Relaxed surfaces of WSe2 (P63/mmc)

Miller indices refer to the conventional cell with roughly a = 3.3 Å, c = 13.1 Å. A slab's termination, or an adsorbate's site, needn't be the most stable one. Unless it was free, the lattice is the bulk crystal's, which may come from another functional.

A (0001) slab (4 Se and 2 W atoms), relaxed in r2SCAN+rVV10:
6
Lattice="3.2998 0 0 -1.6499 2.8577 0 0 0 24.646" pbc="T T F"
Se 0 1.905 7.369
W 1.65 0.953 9.033
Se 0 1.905 10.698
Se 1.65 0.953 13.948
W 0 1.905 15.613
Se 1.65 0.953 17.277
